Relaxed structures: P-3m1 MgCl2(0001) on C2221 Y3TaO7(110)

4 cells of MgCl2(0001) on 1 of Y3TaO7(110), with [1-100] along [1-10]; the film is strained by +2.7% and +2.6% in the plane and −1.6% along its normal. The learned potential PET-MAD placed the film on the substrate, for up to three pairs of terminations. DFT then relaxed up to 6 Å on each side of the interface, with the rest of the substrate held and the rest of the film rigid, and the same atoms of each slab alone.

The interface (32 Cl, 16 Mg, 42 O, 6 Ta and 18 Y atoms), relaxed in r2SCAN+rVV10:
114
Lattice="6.424 0 0 0 7.4245 0 0 0 53.76" pbc="T T F"
O 2.3 3.737 7.288
O 5.466 1.874 7.436
O 5.433 5.501 7.645
Y 3.35 1.954 7.996
Y 0.265 3.684 8.143
Y 3.425 5.281 8.406
Y 6.245 7.416 8.484
O 1.406 5.785 9.026
O 1.305 1.722 9.056
O 4.07 0.171 9.264
O 4.047 3.376 9.42
O 6.279 3.981 10.802
O 6.242 7.205 10.799
O 3.817 5.548 10.873
Y 0.97 1.871 11.241
Y 1.382 5.624 11.224
Ta 4.402 3.713 11.293
Ta 4.317 7.417 11.268
O 2.455 0.242 11.714
O 4.941 1.852 11.679
O 2.455 3.516 11.762
O 4.545 3.9 13.248
O 4.671 7.117 13.152
O 1.036 1.856 13.452
O 1.118 5.568 13.511
Y 5.355 1.802 14.084
Y 2.332 3.712 14.136
Y 2.106 0 14.454
Y 5.507 5.515 14.506
O 3.32 1.856 15.079
O 3.402 5.568 15.137
O 6.317 0.188 15.342
O 6.19 3.405 15.438
O 1.991 7.236 16.836
O 5.908 5.568 16.921
O 1.942 4.02 16.986
Ta 0.054 0 17.336
Y 3.046 1.91 17.327
Ta 0.062 3.712 17.324
Y 3.494 5.622 17.332
O 4.599 0.308 17.674
O 0.632 1.856 17.739
O 4.549 3.524 17.824
O 0.35 7.117 19.222
O 0.224 3.9 19.318
O 3.139 1.826 19.509
O 3.232 5.579 19.57
Y 1.043 1.765 20.174
Y 4.432 3.705 20.158
Y 4.189 0.009 20.569
Y 1.178 5.543 20.578
O 5.431 1.934 21.246
O 5.472 5.473 21.294
O 2.015 0.152 21.388
O 2.131 3.438 21.4
O 4.171 7.326 22.812
O 1.508 5.53 22.879
Ta 2.127 3.653 23.247
Y 5.132 1.901 23.488
O 3.976 4.083 23.534
Y 5.579 5.654 23.452
Ta 2.183 7.378 23.454
O 2.683 1.851 23.744
O 0.307 0.308 23.77
O 0.296 3.447 23.78
O 2.834 6.557 24.954
Cl 5.359 5.997 26.414
Cl 4.952 2.332 26.512
Cl 1.818 4.17 26.55
Cl 1.539 0.943 26.677
Mg 2.913 6.345 26.873
Mg 6.099 0.559 28.141
Mg 2.872 2.446 28.077
Mg 6.135 4.267 28.057
Cl 3.855 0.342 28.993
Cl 4.009 4.217 29.204
Cl 0.764 6.122 29.218
Cl 0.695 2.465 29.411
Cl 1.807 0.525 32.309
Cl 5.019 2.381 32.309
Cl 1.807 4.237 32.309
Cl 5.019 6.093 32.309
Mg 6.09 0.525 33.639
Mg 2.878 2.381 33.639
Mg 6.09 4.237 33.639
Mg 2.878 6.093 33.639
Cl 3.948 0.524 34.969
Cl 0.736 2.38 34.969
Cl 3.948 4.237 34.969
Cl 0.736 6.093 34.969
Cl 1.807 0.525 38.062
Cl 5.019 2.381 38.062
Cl 1.807 4.237 38.062
Cl 5.019 6.093 38.062
Mg 6.09 0.525 39.392
Mg 2.878 2.381 39.392
Mg 6.09 4.237 39.392
Mg 2.878 6.093 39.392
Cl 3.948 0.524 40.722
Cl 0.736 2.38 40.722
Cl 3.948 4.237 40.722
Cl 0.736 6.093 40.722
Cl 1.802 0.522 43.805
Cl 5.014 2.379 43.805
Cl 1.802 4.235 43.805
Cl 5.014 6.091 43.805
Mg 6.084 0.523 45.134
Mg 2.872 2.379 45.134
Mg 6.084 4.235 45.134
Mg 2.872 6.091 45.134
Cl 3.945 0.524 46.476
Cl 0.733 2.38 46.476
Cl 3.945 4.236 46.476
Cl 0.733 6.092 46.476

The strained slab of P-3m1 MgCl2(0001) alone (32 Cl and 16 Mg atoms), relaxed in r2SCAN+rVV10:
48
Lattice="6.424 0 0 0 7.4245 0 0 0 33.6" pbc="T T F"
Cl 1.824 0.522 6.845
Cl 5.036 2.378 6.844
Cl 1.824 4.234 6.847
Cl 5.036 6.09 6.847
Mg 6.105 0.525 8.185
Mg 2.895 2.38 8.184
Mg 6.105 4.236 8.185
Mg 2.894 6.092 8.185
Cl 3.966 0.523 9.515
Cl 0.754 2.379 9.514
Cl 3.967 4.235 9.515
Cl 0.753 6.092 9.514
Cl 1.829 0.519 12.588
Cl 5.041 2.375 12.588
Cl 1.829 4.231 12.588
Cl 5.041 6.087 12.588
Mg 6.112 0.519 13.918
Mg 2.9 2.375 13.918
Mg 6.112 4.231 13.918
Mg 2.9 6.087 13.918
Cl 3.97 0.518 15.249
Cl 0.758 2.374 15.249
Cl 3.97 4.23 15.249
Cl 0.758 6.086 15.249
Cl 1.829 0.519 18.341
Cl 5.041 2.375 18.341
Cl 1.829 4.231 18.341
Cl 5.041 6.087 18.341
Mg 6.112 0.519 19.671
Mg 2.9 2.375 19.671
Mg 6.112 4.231 19.671
Mg 2.9 6.087 19.671
Cl 3.97 0.518 21.002
Cl 0.758 2.374 21.002
Cl 3.97 4.23 21.002
Cl 0.758 6.086 21.002
Cl 1.825 0.516 24.084
Cl 5.037 2.372 24.084
Cl 1.825 4.228 24.084
Cl 5.037 6.085 24.084
Mg 6.106 0.516 25.414
Mg 2.894 2.373 25.414
Mg 6.106 4.229 25.414
Mg 2.894 6.085 25.414
Cl 3.967 0.517 26.756
Cl 0.755 2.373 26.756
Cl 3.967 4.23 26.756
Cl 0.755 6.086 26.756

The interface (32 Cl, 16 Mg, 42 O, 6 Ta and 18 Y atoms), relaxed in r2SCAN+rVV10:
114
Lattice="6.424 0 0 0 7.4245 0 0 0 53.76" pbc="T T F"
O 3.732 2.911 6.918
O 6.274 3.998 8.092
O 6.212 7.154 8.078
O 3.835 5.577 8.187
O 2.575 0.383 8.357
Ta 4.356 3.655 8.389
Y 0.972 1.955 8.527
Y 1.386 5.593 8.53
Ta 4.405 7.366 8.715
O 5.034 1.823 9.06
O 2.386 3.604 9.139
O 4.543 3.871 10.592
O 4.414 7.16 10.559
O 1.075 1.746 10.655
O 1.115 5.653 10.711
Y 5.363 1.853 11.379
Y 2.407 3.727 11.379
Y 2.109 0 11.834
Y 5.491 5.468 11.788
O 3.306 1.867 12.404
O 3.402 5.568 12.459
O 6.317 0.188 12.663
O 6.19 3.405 12.759
O 5.908 5.568 14.243
O 1.991 7.236 14.157
O 1.942 4.02 14.308
Y 3.046 1.91 14.649
Ta 0.062 3.712 14.645
Ta 0.054 0 14.658
Y 3.494 5.622 14.654
O 4.599 0.308 14.995
O 0.632 1.856 15.06
O 4.549 3.524 15.146
O 0.35 7.117 16.544
O 0.224 3.9 16.64
O 3.138 1.856 16.844
O 3.221 5.568 16.903
Y 1.034 1.802 17.475
Y 4.434 3.712 17.528
Y 4.208 0 17.845
Y 1.185 5.515 17.897
O 5.422 1.856 18.47
O 5.505 5.568 18.529
O 1.995 0.188 18.733
O 1.869 3.405 18.829
O 4.088 7.23 20.23
O 4.084 3.963 20.272
O 1.6 5.566 20.314
Ta 2.143 0.007 20.686
Y 5.148 1.917 20.748
Ta 2.22 3.711 20.71
Y 5.58 5.582 20.731
O 2.716 1.839 21.106
O 0.26 0.275 21.198
O 0.294 3.489 21.181
O 2.501 7.091 22.556
O 2.466 3.878 22.716
O 5.12 2.094 22.947
O 5.231 5.426 22.908
Y 0.284 3.703 23.49
Y 3.115 1.574 23.574
Y 6.285 7.399 23.784
Y 3.207 5.652 23.965
O 1.101 1.783 24.312
O 1.072 5.602 24.505
O 4.253 0.022 24.667
Cl 0.062 0.02 26.963
Cl 3.251 1.949 26.957
Cl 6.397 3.69 26.957
Cl 3.275 5.471 26.973
Mg 4.326 0.021 28.163
Mg 1.077 5.557 28.223
Mg 1.104 1.866 28.266
Mg 4.326 3.691 28.413
Cl 5.392 1.819 29.64
Cl 2.129 3.722 29.638
Cl 5.392 5.599 29.613
Cl 2.215 7.413 29.55
Cl 0.03 0.004 32.673
Cl 3.242 1.86 32.673
Cl 0.03 3.716 32.673
Cl 3.242 5.572 32.673
Mg 4.313 0.004 34.003
Mg 1.101 1.861 34.003
Mg 4.313 3.717 34.003
Mg 1.101 5.573 34.003
Cl 2.171 0.004 35.334
Cl 5.383 1.86 35.334
Cl 2.171 3.716 35.334
Cl 5.383 5.572 35.334
Cl 0.03 0.004 38.426
Cl 3.242 1.86 38.426
Cl 0.03 3.716 38.426
Cl 3.242 5.572 38.426
Mg 4.313 0.004 39.756
Mg 1.101 1.861 39.756
Mg 4.313 3.717 39.756
Mg 1.101 5.573 39.756
Cl 2.171 0.004 41.087
Cl 5.383 1.86 41.087
Cl 2.171 3.716 41.087
Cl 5.383 5.572 41.087
Cl 0.025 0.002 44.17
Cl 3.237 1.858 44.17
Cl 0.025 3.714 44.17
Cl 3.237 5.57 44.17
Mg 4.307 0.002 45.499
Mg 1.095 1.858 45.499
Mg 4.307 3.714 45.499
Mg 1.095 5.57 45.499
Cl 2.168 0.003 46.841
Cl 5.38 1.859 46.841
Cl 2.168 3.715 46.841
Cl 5.38 5.571 46.841
